Relaxed crystal structures

TiIr15 (Im-3m), no spin, relaxed in r2SCAN:
{"group": "Im-3m", "cell": {"a": 7.695}, "sites": [["Ti", "2a", 0, 0, 0], ["Ir", "6b", 0, 0.5, 0.5], ["Ir", "24h", 0, 0.2499, 0.2499]]}

Pt7Zn (Fm-3m), relaxed in r2SCAN:
{"group": "Fm-3m", "cell": {"a": 7.836}, "sites": [["Zn", "4a", 0, 0, 0], ["Pt", "4b", 0.5, 0.5, 0.5], ["Pt", "24d", 0, 0.25, 0.25]]}

Pd7In (Fm-3m), relaxed in LDA:
{"group": "Fm-3m", "cell": {"a": 7.763}, "sites": [["In", "4a", 0, 0, 0], ["Pd", "4b", 0.5, 0.5, 0.5], ["Pd", "24d", 0, 0.25, 0.25]]}

HfPd7 (Fm-3m), relaxed in r2SCAN:
{"group": "Fm-3m", "cell": {"a": 7.895}, "sites": [["Hf", "4a", 0, 0, 0], ["Pd", "4b", 0.5, 0.5, 0.5], ["Pd", "24d", 0, 0.25, 0.25]]}

LuPd7 (Fm-3m), relaxed in r2SCAN:
{"group": "Fm-3m", "cell": {"a": 7.952}, "sites": [["Lu", "4a", 0, 0, 0], ["Pd", "4b", 0.5, 0.5, 0.5], ["Pd", "24d", 0, 0.25, 0.25]]}

ScPd7 (I4/mmm), relaxed in r2SCAN:
{"group": "I4/mmm", "cell": {"a": 3.923, "c": 15.908}, "sites": [["Sc", "2a", 0, 0, 0], ["Pd", "2b", 0, 0, 0.5], ["Pd", "4e", 0, 0, 0.2513], ["Pd", "8g", 0, 0.5, 0.1248]]}

ScPd7 (Cmmm), relaxed in r2SCAN:
{"group": "Cmmm", "cell": {"a": 11.855, "b": 3.922, "c": 15.791}, "sites": [["Sc", "2a", 0, 0, 0], ["Sc", "4l", 0, 0.5, 0.3728], ["Pd", "4g", 0.3333, 0, 0], ["Pd", "4l", 0, 0.5, 0.1246], ["Pd", "8o", 0.1662, 0, 0.1244], ["Pd", "4k", 0, 0, 0.2495], ["Pd", "8o", 0.3335, 0, 0.2498], ["Pd", "8o", 0.1661, 0, 0.3749], ["Pd", "2d", 0, 0, 0.5], ["Pd", "4h", 0.333, 0, 0.5]]}
